Relaxed structures: Pnma LaGaO3(110) on R-3 MgPSe3(0001)

2 cells of LaGaO3(110) on 3 of MgPSe3(0001), with [1-11] along [10-10]; the film is strained by +0.8% and +0.5% in the plane and −0.3% along its normal. The learned potential PET-MAD placed the film on the substrate, for up to three pairs of terminations. DFT then relaxed up to 6 Å on each side of the interface, with the rest of the substrate held and the rest of the film rigid, and the same atoms of each slab alone.

The interface (36 Ga, 36 La, 18 Mg, 108 O, 18 P and 54 Se atoms), relaxed in r2SCAN+rVV10:
270
Lattice="0 11.0709 0 -9.5877 -5.5354 0 0 0 53.76" pbc="T T F"
Se -8.503 -3.698 7.087
Se -5.344 -1.861 7.087
Se -8.533 0.018 7.087
Se -2.141 0.018 7.087
Se -5.307 1.837 7.087
Se -8.54 3.675 7.087
Se -2.148 3.675 7.087
Se -5.337 5.553 7.087
Se -2.111 7.373 7.087
P -6.393 -3.691 7.689
P -3.197 1.844 7.689
P -0.001 7.38 7.689
Mg -3.2 -1.844 8.794
Mg -6.395 0.001 8.811
Mg -0.004 0.001 8.811
Mg -6.395 3.691 8.794
Mg -0.004 3.691 8.794
Mg -3.2 5.537 8.811
P -6.393 -3.688 9.903
P -3.197 1.847 9.903
P -0.001 7.382 9.903
Se -7.456 -1.867 10.508
Se -4.244 0.017 10.508
Se -7.48 1.856 10.511
Se -1.088 1.856 10.511
Se -4.26 3.669 10.508
Se -7.44 5.552 10.508
Se -1.048 5.552 10.508
Se -4.284 7.391 10.511
Se -1.065 9.204 10.508
Se -8.553 -3.698 13.795
Se -5.318 -1.815 13.795
Se -8.501 -0.022 13.795
Se -2.109 -0.022 13.795
Se -5.357 1.837 13.795
Se -8.514 3.72 13.795
Se -2.122 3.72 13.795
Se -5.305 5.513 13.795
Se -2.161 7.373 13.795
P -6.392 0 14.399
P 0 0 14.399
P -3.196 5.535 14.399
Mg -6.392 -3.69 15.482
Mg -3.196 -1.845 15.532
Mg -3.196 1.845 15.482
Mg -6.392 3.69 15.532
Mg 0 3.69 15.532
Mg 0 7.381 15.482
P -6.392 0 16.615
P 0 0 16.615
P -3.196 5.535 16.615
Se -7.427 -1.837 17.219
Se -4.283 0.022 17.219
Se -7.465 1.815 17.219
Se -1.073 1.815 17.219
Se -4.231 3.698 17.219
Se -7.479 5.558 17.219
Se -1.087 5.558 17.219
Se -4.269 7.351 17.219
Se -1.035 9.234 17.219
Se -8.476 -3.693 20.523
Se -5.258 -1.873 20.517
Se -8.491 -0.051 20.547
Se -2.095 -0.044 20.515
Se -8.462 3.653 20.534
Se -5.3 5.49 20.516
Se -2.076 7.376 20.503
Se -5.29 1.83 20.552
Se -2.061 3.641 20.553
P -6.352 3.666 21.129
P -3.145 9.195 21.114
P -9.537 -1.88 21.159
Mg -9.529 5.533 22.232
Mg -3.129 5.52 22.21
Mg -6.346 7.356 22.233
Mg -6.345 -0.05 22.26
Mg -9.544 1.795 22.251
Mg -3.122 1.766 22.253
P -6.383 3.669 23.346
P -3.157 9.175 23.334
P -9.537 -1.888 23.383
Se -4.241 3.631 23.898
Se -4.202 7.348 23.901
Se -1.041 9.216 23.925
Se -7.427 -1.886 23.989
Se -4.204 -0.082 23.985
Se -7.391 1.825 23.958
Se -0.996 1.813 23.981
Se -7.394 5.506 23.973
Se -1.018 5.459 24.016
O -1.898 6.692 26.732
La -9.403 2.118 26.805
O -7.401 0.747 26.855
O -2.537 3.586 26.903
O -6.57 3.753 26.851
La -4.567 4.9 26.861
O -9.495 4.408 26.96
O -4.818 7.181 27.009
Ga -3.113 7.522 27.834
Ga -7.836 4.705 27.851
Ga -7.765 -0.575 28
Ga -2.942 2.22 27.998
O -8.395 -2.224 28.447
O -3.58 0.56 28.408
La -1.31 -0.568 28.84
La -6.196 1.986 28.829
La -6.135 -3.328 28.868
O -9.025 0.508 28.942
O -4.215 3.284 28.947
La -1.403 4.756 28.916
O -1.359 8.115 28.941
O -8.717 -5.023 28.99
O -3.923 -2.232 28.979
O -8.189 3.215 29.01
O -6.172 5.342 28.955
O -3.399 6.002 28.997
O -6.264 -0.56 29.152
O -1.467 2.205 29.174
Ga -9.26 -3.384 29.935
Ga -4.465 -0.6 29.921
Ga -9.372 2.109 30.067
Ga -4.58 4.881 30.074
O -7.557 -3.428 30.899
O -2.75 -0.65 30.872
O -4.995 0.985 31.008
O -0.203 3.756 31.018
O -7.718 1.712 31.131
O -2.914 4.486 31.12
La -7.735 4.991 31.063
La -2.936 7.773 31.051
O -5.654 3.754 31.225
O -4.988 6.466 31.186
O -0.87 6.515 31.213
O -0.2 9.229 31.189
La -7.643 -0.698 31.285
La -2.856 2.063 31.286
O -5.279 -1.818 31.374
O -0.487 0.951 31.385
Ga -6.123 2.13 32.214
Ga -1.328 4.899 32.227
Ga -6.108 -3.399 32.258
Ga -1.315 -0.63 32.254
O -6.949 6.074 33.085
O -2.155 8.842 33.085
O -7.251 -2.193 33.333
O -6.609 0.54 33.328
O -2.457 0.575 33.333
La -9.363 2.181 33.273
O -1.815 3.307 33.328
La -4.569 4.948 33.273
O -9.336 -0.279 33.413
O -4.542 2.489 33.413
O -7.222 3.291 33.415
O -2.428 6.059 33.415
La -9.293 -3.48 33.47
La -4.499 -0.713 33.47
O -9.501 4.956 33.651
O -4.707 7.723 33.651
Ga -7.704 -0.637 34.487
Ga -2.91 2.131 34.487
Ga -7.704 4.899 34.486
Ga -2.91 7.666 34.486
O -5.909 4.844 35.324
O -1.115 7.612 35.324
La -6.116 2.205 35.506
La -1.322 4.973 35.506
O -8.186 -4.564 35.559
O -8.799 -1.81 35.649
O -3.392 -1.796 35.559
O -6.071 -0.994 35.562
O -8.155 0.92 35.643
O -4.005 0.958 35.649
O -1.278 1.774 35.562
O -3.362 3.688 35.643
La -6.046 -3.454 35.704
La -1.252 -0.686 35.704
O -8.46 3.724 35.889
O -3.666 6.492 35.889
Ga -9.303 -3.403 36.722
Ga -4.509 -0.635 36.722
Ga -9.302 2.133 36.722
Ga -4.508 4.901 36.722
O -5.352 3.31 37.556
O -0.559 6.077 37.556
La -7.767 -0.584 37.743
La -2.973 2.183 37.743
O -5.012 -2.225 37.798
O -0.218 0.542 37.798
O -5.654 6.113 37.803
O -0.861 8.881 37.803
O -7.74 -3.044 37.883
O -2.946 -0.276 37.883
O -5.625 0.526 37.886
O -0.832 3.294 37.886
La -7.697 4.826 37.94
La -2.903 7.593 37.94
O -7.904 2.191 38.122
O -3.111 4.958 38.122
Ga -6.108 -3.402 38.957
Ga -1.314 -0.634 38.957
Ga -6.107 2.134 38.956
Ga -1.314 4.902 38.956
O -9.106 -0.689 39.794
O -4.312 2.079 39.794
La -9.314 -3.327 39.977
La -4.52 -0.559 39.977
O -6.59 3.742 40.03
O -9.269 4.545 40.032
O -1.796 6.509 40.03
O -4.475 7.312 40.032
O -6.559 -1.845 40.114
O -1.765 0.923 40.114
O -7.203 6.496 40.12
O -2.409 9.263 40.12
La -9.243 2.084 40.175
La -4.449 4.852 40.175
O -6.864 0.959 40.359
O -2.07 3.727 40.359
Ga -7.706 -0.632 41.192
Ga -2.912 2.136 41.192
Ga -7.706 4.903 41.193
Ga -2.912 7.671 41.193
O -8.539 -2.216 42.065
O -3.745 0.552 42.065
La -6.182 -3.334 42.152
La -1.388 -0.567 42.152
O -8.827 0.571 42.249
O -8.159 3.286 42.207
O -4.034 3.339 42.249
O -3.365 6.054 42.207
O -6.103 5.317 42.316
O -1.309 8.084 42.316
O -8.819 -5.021 42.417
O -4.025 -2.253 42.417
La -6.09 2.033 42.399
La -1.296 4.801 42.399
O -6.265 -0.608 42.554
O -1.471 2.16 42.554
Ga -9.235 2.16 43.365
Ga -4.441 4.927 43.365
Ga -9.351 -3.437 43.52
Ga -4.558 -0.669 43.52
O -7.548 -3.477 44.269
O -2.754 -0.709 44.269
O -5.099 0.972 44.471
O -7.663 1.693 44.477
O -9.571 3.75 44.503
O -0.305 3.74 44.471
O -5.613 3.809 44.455
O -2.869 4.461 44.477
O -4.778 6.517 44.503
O -0.819 6.577 44.455
La -7.701 -0.699 44.585
La -2.907 2.069 44.585
La -7.608 5.055 44.551
La -2.814 7.823 44.551
O -5.429 -1.826 45.006
O -0.635 0.942 45.006
Ga -6.06 -3.486 45.435
Ga -1.266 -0.718 45.435
Ga -5.917 2.303 45.626
Ga -1.123 5.071 45.626
O -9.014 -0.137 46.469
O -4.22 2.631 46.469
O -6.449 6.231 46.549
O -1.655 8.999 46.549
La -9.216 2.143 46.58
La -4.423 4.911 46.58
O -7.17 3.145 46.685
O -2.376 5.912 46.685

The strained slab of Pnma LaGaO3(110) alone (36 Ga, 36 La and 108 O atoms), relaxed in r2SCAN+rVV10:
180
Lattice="0 11.0709 0 -9.5877 -5.5354 0 0 0 33.6" pbc="T T F"
La -9.374 2.115 6.92
O -6.616 3.849 6.868
La -4.583 4.883 6.92
O -1.815 6.602 6.878
O -7.378 0.791 6.969
O -2.587 3.554 6.966
O -9.55 4.389 7.053
O -4.747 7.157 7.052
Ga -7.87 4.722 7.912
Ga -3.07 7.487 7.917
Ga -7.74 -0.559 8.091
Ga -2.949 2.206 8.09
O -8.366 -2.217 8.523
O -3.572 0.549 8.525
La -6.106 -3.341 8.931
La -1.314 -0.573 8.932
O -9.014 0.507 9.034
La -6.19 1.987 8.964
O -4.22 3.274 9.034
La -1.396 4.754 8.955
O -6.147 5.338 9.034
O -1.355 8.106 9.034
O -8.706 -5.02 9.059
O -3.913 -2.253 9.061
O -8.188 3.216 9.077
O -3.393 5.982 9.081
O -6.249 -0.558 9.248
O -1.455 2.209 9.246
Ga -9.245 -3.38 10.009
Ga -4.451 -0.614 10.011
Ga -9.362 2.106 10.157
Ga -4.568 4.874 10.158
O -7.535 -3.434 10.966
O -2.741 -0.666 10.968
O -4.98 0.981 11.099
O -0.187 3.748 11.099
La -7.719 4.993 11.139
La -2.925 7.76 11.14
O -7.695 1.71 11.204
O -2.903 4.477 11.206
O -5.646 3.745 11.307
O -4.973 6.457 11.274
O -0.851 6.514 11.309
O -0.178 9.225 11.273
La -7.633 -0.709 11.37
La -2.837 2.059 11.37
O -5.266 -1.824 11.462
O -0.471 0.944 11.46
Ga -6.093 -3.406 12.34
Ga -1.299 -0.639 12.34
Ga -6.107 2.123 12.307
Ga -1.314 4.891 12.305
O -6.933 6.066 13.17
O -2.139 8.834 13.17
O -7.235 -2.201 13.417
O -6.593 0.531 13.412
O -2.441 0.566 13.417
La -9.347 2.172 13.357
O -1.799 3.299 13.412
La -4.553 4.94 13.357
O -9.32 -0.287 13.497
O -4.526 2.48 13.497
O -7.206 3.282 13.5
O -2.412 6.05 13.5
La -9.277 -3.489 13.554
La -4.483 -0.721 13.554
O -9.485 4.947 13.736
O -4.691 7.715 13.736
Ga -7.688 -0.645 14.571
Ga -2.894 2.122 14.571
Ga -7.688 4.89 14.57
Ga -2.894 7.658 14.57
O -5.893 4.835 15.408
O -1.099 7.603 15.408
O -8.17 -4.573 15.644
O -3.376 -1.805 15.644
O -6.055 -1.002 15.646
O -1.262 1.765 15.646
La -6.1 2.197 15.591
La -1.306 4.965 15.591
O -8.783 -1.819 15.734
O -8.139 0.911 15.727
O -3.989 0.949 15.734
O -3.346 3.679 15.727
La -6.03 -3.463 15.789
La -1.236 -0.695 15.789
O -8.444 3.716 15.973
O -3.65 6.483 15.973
Ga -9.287 -3.411 16.806
Ga -4.493 -0.644 16.806
Ga -9.286 2.124 16.806
Ga -4.492 4.892 16.806
O -5.336 3.301 17.64
O -0.543 6.069 17.64
La -7.751 -0.593 17.827
La -2.957 2.175 17.827
O -4.996 -2.234 17.882
O -0.202 0.534 17.882
O -5.638 6.105 17.888
O -0.845 8.872 17.888
O -7.724 -3.052 17.968
O -2.93 -0.285 17.968
O -5.609 0.518 17.97
O -0.816 3.285 17.97
La -7.681 4.817 18.025
La -2.887 7.585 18.025
O -7.888 2.182 18.206
O -3.095 4.95 18.206
Ga -6.092 -3.41 19.042
Ga -1.298 -0.642 19.042
Ga -6.091 2.125 19.041
Ga -1.298 4.893 19.041
O -9.09 -0.697 19.879
O -4.296 2.071 19.879
La -9.298 -3.336 20.061
La -4.504 -0.568 20.061
O -6.574 3.733 20.114
O -9.253 4.536 20.117
O -1.78 6.501 20.114
O -4.459 7.304 20.117
O -6.543 -1.853 20.198
O -1.749 0.914 20.198
O -7.186 6.487 20.204
O -2.393 9.255 20.204
La -9.227 2.076 20.259
La -4.433 4.843 20.259
O -6.848 0.951 20.444
O -2.054 3.719 20.444
Ga -7.69 -0.641 21.277
Ga -2.896 2.127 21.277
Ga -7.69 4.895 21.277
Ga -2.896 7.662 21.277
O -8.523 -2.225 22.149
O -3.729 0.543 22.149
La -6.166 -3.343 22.237
La -1.372 -0.575 22.237
O -8.811 0.562 22.334
O -8.143 3.278 22.292
O -4.018 3.33 22.334
O -3.349 6.046 22.292
O -6.087 5.308 22.401
O -1.293 8.076 22.401
O -8.803 -5.03 22.501
O -4.009 -2.262 22.501
La -6.074 2.025 22.484
La -1.28 4.793 22.484
O -6.249 -0.616 22.639
O -1.455 2.151 22.639
Ga -9.219 2.151 23.449
Ga -4.425 4.919 23.449
Ga -9.335 -3.446 23.604
Ga -4.542 -0.678 23.604
O -7.532 -3.486 24.354
O -2.738 -0.718 24.354
O -5.597 3.8 24.539
O -0.803 6.568 24.539
O -5.083 0.964 24.556
O -7.647 1.685 24.562
O -9.555 3.741 24.587
O -0.289 3.731 24.556
O -2.853 4.452 24.562
La -7.591 5.047 24.636
O -4.762 6.509 24.587
La -2.798 7.814 24.636
La -7.685 -0.707 24.669
La -2.891 2.06 24.669
O -5.413 -1.835 25.091
O -0.619 0.933 25.091
Ga -6.044 7.577 25.52
Ga -1.25 10.345 25.52
Ga -5.901 2.294 25.71
Ga -1.107 5.062 25.71
O -8.998 -0.146 26.553
O -4.204 2.622 26.553
O -6.433 6.223 26.633
O -1.639 8.991 26.633
La -9.2 2.135 26.664
La -4.407 4.902 26.664
O -7.154 3.136 26.77
O -2.36 5.904 26.77

The interface (36 Ga, 36 La, 18 Mg, 108 O, 18 P and 54 Se atoms), relaxed in r2SCAN+rVV10:
270
Lattice="0 11.0709 0 -9.5877 -5.5354 0 0 0 53.76" pbc="T T F"
Se -8.503 -3.698 6.808
Se -5.344 -1.861 6.809
Se -8.533 0.018 6.809
Se -2.141 0.018 6.809
Se -5.307 1.837 6.808
Se -8.54 3.675 6.809
Se -2.148 3.675 6.809
Se -5.337 5.553 6.809
Se -2.111 7.373 6.808
P -6.393 -3.691 7.411
P -3.197 1.844 7.411
P -0.001 7.38 7.411
Mg -3.2 -1.844 8.515
Mg -6.395 0.001 8.533
Mg -0.004 0.001 8.533
Mg -6.395 3.691 8.515
Mg -0.004 3.691 8.515
Mg -3.2 5.537 8.533
P -6.393 -3.688 9.625
P -3.197 1.847 9.625
P -0.001 7.382 9.625
Se -7.456 -1.867 10.23
Se -4.244 0.017 10.23
Se -7.48 1.856 10.233
Se -1.088 1.856 10.233
Se -4.26 3.669 10.23
Se -7.44 5.552 10.23
Se -1.048 5.552 10.23
Se -4.284 7.391 10.233
Se -1.065 9.204 10.23
Se -8.553 -3.698 13.517
Se -5.318 -1.815 13.517
Se -8.501 -0.022 13.517
Se -2.109 -0.022 13.517
Se -5.357 1.837 13.517
Se -8.514 3.72 13.517
Se -2.122 3.72 13.517
Se -5.305 5.513 13.517
Se -2.161 7.373 13.517
P -6.392 0 14.121
P 0 0 14.121
P -3.196 5.535 14.121
Mg -6.392 -3.69 15.204
Mg -3.196 1.845 15.204
Mg 0 7.381 15.204
Mg -3.196 -1.845 15.254
Mg -6.392 3.69 15.254
Mg 0 3.69 15.254
P -6.392 0 16.337
P 0 0 16.337
P -3.196 5.535 16.337
Se -7.427 -1.837 16.94
Se -4.283 0.022 16.94
Se -7.465 1.815 16.94
Se -1.073 1.815 16.94
Se -4.231 3.698 16.94
Se -7.479 5.558 16.94
Se -1.087 5.558 16.94
Se -4.269 7.351 16.94
Se -1.035 9.234 16.94
Se -2.111 3.626 20.245
Se -2.118 7.365 20.248
Se -8.525 -3.729 20.306
Se -5.29 -1.924 20.274
Se -8.533 -0.052 20.263
Se -2.12 -0.079 20.288
Se -5.336 1.821 20.279
Se -8.489 3.642 20.313
Se -5.344 5.469 20.282
P -0.004 3.649 20.847
P -6.381 3.641 20.913
P -3.183 9.171 20.899
Mg -3.162 5.527 21.939
Mg -6.366 -0.075 21.959
Mg -3.173 1.751 21.974
Mg -9.582 5.465 22.044
Mg -6.357 7.305 22.01
Mg -0.026 7.338 21.993
P -6.373 3.645 23.145
P -0.023 3.641 23.052
P -3.178 9.168 23.125
Se -4.222 3.655 23.615
Se -7.492 -1.92 23.655
Se -4.262 -0.087 23.71
Se -7.438 1.798 23.694
Se -1.029 1.818 23.744
Se -1.043 5.464 23.707
Se -4.228 7.335 23.713
Se -1.075 9.159 23.735
Se -7.414 5.456 23.781
O -1.764 0.412 26.2
O -6.071 -1.977 26.375
La -7.726 -0.357 26.521
La -3.038 2.327 26.496
O -5.105 1.141 26.733
O -0.126 3.831 26.781
O -4.868 3.887 26.918
O -0.061 6.602 26.916
Ga -5.931 2.542 27.734
Ga -1.094 5.228 27.733
Ga -6.086 -3.049 27.788
Ga -1.358 -0.316 27.762
O -2.244 3.629 28.375
O -7.046 0.861 28.463
O -6.581 6.449 28.592
La -9.384 -3.019 28.73
La -4.655 -0.271 28.653
O -7.231 3.558 28.697
O -9.385 5.604 28.729
O -2.381 6.318 28.721
O -1.772 9.211 28.671
O -7.26 -1.909 28.827
O -2.504 0.876 28.785
La -9.285 2.3 28.829
La -4.451 5.108 28.815
O -4.565 8.34 28.831
O -9.506 -0.364 29.229
O -4.716 2.415 29.198
Ga -7.7 5.2 29.685
Ga -2.886 7.962 29.722
Ga -7.71 -0.314 29.938
Ga -2.923 2.454 29.911
O -5.902 -0.356 30.692
O -1.133 2.42 30.698
La -6.108 -3.064 30.933
La -1.324 -0.291 30.917
O -6.074 4.929 30.876
O -1.274 7.682 30.906
O -8.179 -4.306 30.95
O -3.363 -1.538 30.991
O -8.185 1.276 30.991
O -3.398 4.047 30.961
O -8.758 4.059 30.997
O -3.948 6.815 31.023
La -6.086 2.441 31.12
La -1.302 5.214 31.135
O -8.402 -1.529 31.315
O -3.614 1.255 31.309
Ga -9.299 -3.081 32.094
Ga -4.497 -0.311 32.086
Ga -9.303 2.471 32.08
Ga -4.512 5.234 32.074
O -5.354 -1.897 32.926
O -0.56 0.871 32.926
La -7.769 5.28 33.113
La -2.975 8.048 33.113
O -5.656 0.907 33.174
O -5.014 3.639 33.168
O -0.863 3.675 33.174
O -0.22 6.407 33.168
La -7.699 -0.381 33.31
La -2.905 2.387 33.31
O -7.742 2.821 33.253
O -2.948 5.589 33.253
O -5.627 6.391 33.256
O -0.833 9.159 33.256
O -7.906 -3.015 33.492
O -3.112 -0.248 33.492
Ga -6.109 -3.072 34.327
Ga -1.315 -0.305 34.327
Ga -6.109 2.463 34.328
Ga -1.316 5.231 34.328
O -9.108 5.176 35.165
O -4.314 7.944 35.165
La -9.316 2.537 35.347
La -4.522 5.305 35.347
O -6.592 -1.464 35.4
O -9.271 -0.662 35.403
O -1.798 1.303 35.4
O -4.477 2.106 35.403
La -9.245 -3.122 35.545
La -4.451 -0.354 35.545
O -7.204 1.289 35.49
O -6.561 4.02 35.484
O -2.41 4.057 35.49
O -1.767 6.788 35.484
O -6.866 6.824 35.73
O -2.072 9.592 35.73
Ga -7.708 -0.303 36.563
Ga -2.914 2.465 36.563
Ga -7.708 5.233 36.563
Ga -2.914 8 36.563
O -8.552 3.642 37.397
O -3.758 6.409 37.397
O -8.854 -4.626 37.644
O -8.211 -1.893 37.639
O -4.06 -1.858 37.644
O -3.418 0.874 37.639
La -6.172 2.515 37.584
La -1.378 5.283 37.584
O -6.145 0.056 37.724
O -8.825 0.858 37.726
O -1.351 2.824 37.724
O -4.031 3.626 37.726
La -6.102 -3.146 37.781
La -1.308 -0.378 37.781
O -6.31 5.291 37.962
O -1.516 8.058 37.962
Ga -9.307 -3.07 38.798
Ga -4.513 -0.302 38.798
Ga -9.307 2.466 38.797
Ga -4.513 5.234 38.797
O -7.511 2.411 39.635
O -2.718 5.179 39.635
La -7.719 -0.228 39.818
La -2.925 2.54 39.818
O -7.674 -3.427 39.873
O -2.881 -0.659 39.873
O -4.995 6.842 39.871
O -0.201 9.609 39.871
O -5.608 -1.475 39.961
O -4.965 1.255 39.954
O -0.814 1.292 39.961
O -0.171 4.023 39.954
La -7.649 5.184 40.015
La -2.855 7.952 40.015
O -5.269 4.059 40.2
O -0.475 6.827 40.2
Ga -6.112 -3.068 41.033
Ga -1.318 -0.3 41.033
Ga -6.111 2.468 41.033
Ga -1.318 5.235 41.033
O -7.002 0.923 41.822
O -2.208 3.691 41.822
La -9.315 -3.064 41.996
La -4.521 -0.296 41.996
O -7.219 -1.879 42.133
O -2.426 0.888 42.133
O -6.662 6.418 42.123
O -1.868 9.186 42.123
La -9.312 2.465 42.201
O -7.235 3.697 42.161
La -4.518 5.233 42.201
O -9.331 5.547 42.215
O -2.441 6.465 42.161
O -4.537 8.315 42.215
O -9.486 -0.246 42.401
O -4.692 2.522 42.401
Ga -7.701 -0.298 43.187
Ga -2.907 2.469 43.187
Ga -7.722 5.266 43.436
Ga -2.928 8.034 43.436
O -5.904 -0.251 43.904
O -1.11 2.516 43.904
La -6.151 -2.903 44.305
La -1.357 -0.136 44.305
O -8.15 1.261 44.348
O -3.356 4.029 44.348
O -8.213 -4.162 44.424
O -3.419 -1.395 44.424
La -6.004 2.405 44.384
O -6.047 4.854 44.373
La -1.21 5.172 44.384
O -1.254 7.622 44.373
O -8.862 4.013 44.463
O -4.068 6.781 44.463
O -8.367 -1.46 44.672
O -3.573 1.308 44.672
Ga -9.509 -3.107 45.395
Ga -4.715 -0.339 45.395
Ga -9.303 2.476 45.373
Ga -4.509 5.243 45.373
O -5.794 -1.682 46.215
O -1 1.086 46.215
O -5.591 1.085 46.341
O -0.797 3.853 46.341
La -7.644 -0.13 46.541
La -2.85 2.638 46.541
O -8.978 1.669 46.907
O -4.184 4.437 46.907

The strained slab of Pnma LaGaO3(110) alone (36 Ga, 36 La and 108 O atoms), relaxed in r2SCAN+rVV10:
180
Lattice="0 11.0709 0 -9.5877 -5.5354 0 0 0 34.56" pbc="T T F"
O -6.417 -2.271 6.958
O -1.615 0.502 6.96
La -7.769 -0.486 7.237
La -2.975 2.282 7.237
O -4.998 1.025 7.503
O -0.207 3.795 7.502
O -4.851 3.777 7.633
O -0.056 6.547 7.633
Ga -6.115 -3.116 8.476
Ga -1.319 -0.348 8.477
Ga -5.905 2.432 8.46
Ga -1.112 5.202 8.46
O -7.051 0.817 9.134
O -2.258 3.584 9.135
La -9.387 -3.069 9.446
La -4.591 -0.301 9.449
O -7.194 3.506 9.436
O -2.401 6.274 9.434
O -6.562 6.409 9.368
O -1.769 9.177 9.367
O -7.252 -1.929 9.526
O -2.457 0.838 9.527
La -9.261 2.262 9.526
La -4.468 5.028 9.526
O -9.363 5.551 9.473
O -4.569 8.319 9.472
O -9.504 -0.407 9.943
O -4.71 2.361 9.944
Ga -7.686 5.15 10.416
Ga -2.892 7.918 10.415
Ga -7.707 -0.351 10.648
Ga -2.913 2.416 10.648
O -5.913 -0.378 11.422
O -1.119 2.389 11.422
La -6.108 -3.105 11.639
La -1.314 -0.337 11.639
O -6.069 4.884 11.614
O -1.275 7.652 11.613
O -8.173 -4.343 11.681
O -3.379 -1.575 11.68
O -8.188 1.239 11.695
O -8.745 4.015 11.725
O -3.394 4.007 11.695
O -3.951 6.783 11.725
La -6.095 2.409 11.85
La -1.301 5.177 11.85
O -8.391 -1.567 12.031
O -3.597 1.2 12.03
Ga -9.291 -3.117 12.813
Ga -4.498 -0.35 12.813
Ga -9.303 2.429 12.792
Ga -4.509 5.197 12.792
O -5.35 -1.936 13.644
O -0.556 0.832 13.644
La -7.764 5.241 13.831
La -2.97 8.009 13.831
O -5.652 0.868 13.891
O -5.009 3.6 13.886
O -0.858 3.635 13.891
O -0.215 6.368 13.886
La -7.694 -0.42 14.028
La -2.9 2.348 14.028
O -7.737 2.782 13.971
O -2.943 5.55 13.971
O -5.623 6.352 13.974
O -0.829 9.12 13.974
O -7.901 -3.054 14.21
O -3.108 -0.287 14.21
Ga -6.104 -3.112 15.044
Ga -1.311 -0.344 15.044
Ga -6.105 2.424 15.045
Ga -1.311 5.192 15.045
O -9.103 5.137 15.882
O -4.309 7.905 15.882
O -6.587 -1.504 16.118
O -9.266 -0.701 16.12
O -1.793 1.264 16.118
O -4.472 2.067 16.12
La -9.311 2.498 16.065
La -4.517 5.266 16.065
O -7.2 1.25 16.208
O -6.556 3.981 16.201
O -2.406 4.018 16.208
O -1.762 6.748 16.201
La -9.24 -3.161 16.262
La -4.447 -0.393 16.262
O -6.861 6.785 16.447
O -2.067 9.553 16.447
Ga -7.703 -0.342 17.28
Ga -2.909 2.426 17.28
Ga -7.703 5.193 17.28
Ga -2.909 7.961 17.28
O -8.547 3.602 18.114
O -3.753 6.37 18.114
La -6.168 2.476 18.301
La -1.374 5.244 18.301
O -8.849 -4.665 18.362
O -8.207 -1.932 18.356
O -4.055 -1.897 18.362
O -6.141 0.017 18.442
O -8.82 0.819 18.444
O -3.413 0.835 18.356
O -1.347 2.785 18.442
O -4.026 3.587 18.444
La -6.098 -3.185 18.498
La -1.304 -0.417 18.498
O -6.305 5.251 18.68
O -1.511 8.019 18.68
Ga -9.302 -3.109 19.516
Ga -4.508 -0.341 19.516
Ga -9.302 2.427 19.515
Ga -4.508 5.194 19.515
O -7.507 2.372 20.353
O -2.713 5.14 20.353
La -7.715 -0.267 20.535
La -2.921 2.501 20.535
O -7.67 -3.466 20.591
O -2.876 -0.698 20.591
O -4.991 6.803 20.588
O -0.197 9.57 20.588
O -5.603 -1.515 20.678
O -4.96 1.216 20.672
O -0.809 1.253 20.678
O -0.166 3.984 20.672
La -7.644 5.145 20.733
La -2.85 7.913 20.733
O -5.265 4.02 20.918
O -0.471 6.788 20.918
Ga -6.107 -3.107 21.751
Ga -1.313 -0.339 21.751
Ga -6.107 2.429 21.751
Ga -1.313 5.196 21.751
O -6.997 0.884 22.54
O -2.204 3.651 22.54
La -9.311 -3.103 22.714
La -4.517 -0.335 22.714
O -6.657 6.379 22.84
O -1.863 9.147 22.84
O -7.215 -1.919 22.851
O -2.421 0.849 22.851
La -9.307 2.426 22.918
O -7.23 3.658 22.879
La -4.513 5.194 22.918
O -9.326 5.508 22.932
O -2.436 6.426 22.879
O -4.532 8.276 22.932
O -9.481 -0.285 23.119
O -4.688 2.482 23.119
Ga -7.696 -0.337 23.905
Ga -2.902 2.43 23.905
Ga -7.718 5.227 24.154
Ga -2.924 7.994 24.154
O -5.899 -0.291 24.622
O -1.106 2.477 24.622
La -6.146 -2.942 25.023
La -1.353 -0.175 25.023
O -8.208 -4.201 25.142
O -3.415 -1.434 25.142
O -8.145 1.222 25.066
La -6 2.365 25.101
O -3.351 3.99 25.066
O -6.043 4.815 25.091
La -1.206 5.133 25.101
O -1.249 7.582 25.091
O -8.857 3.974 25.181
O -4.063 6.742 25.181
O -8.362 -1.499 25.389
O -3.568 1.268 25.389
Ga -9.504 -3.146 26.112
Ga -4.71 -0.378 26.112
Ga -9.298 2.437 26.091
Ga -4.504 5.204 26.091
O -5.79 -1.721 26.933
O -0.996 1.047 26.933
O -5.586 1.046 27.059
O -0.792 3.814 27.059
La -7.64 -0.169 27.259
La -2.846 2.599 27.259
O -8.973 1.63 27.625
O -4.179 4.398 27.625
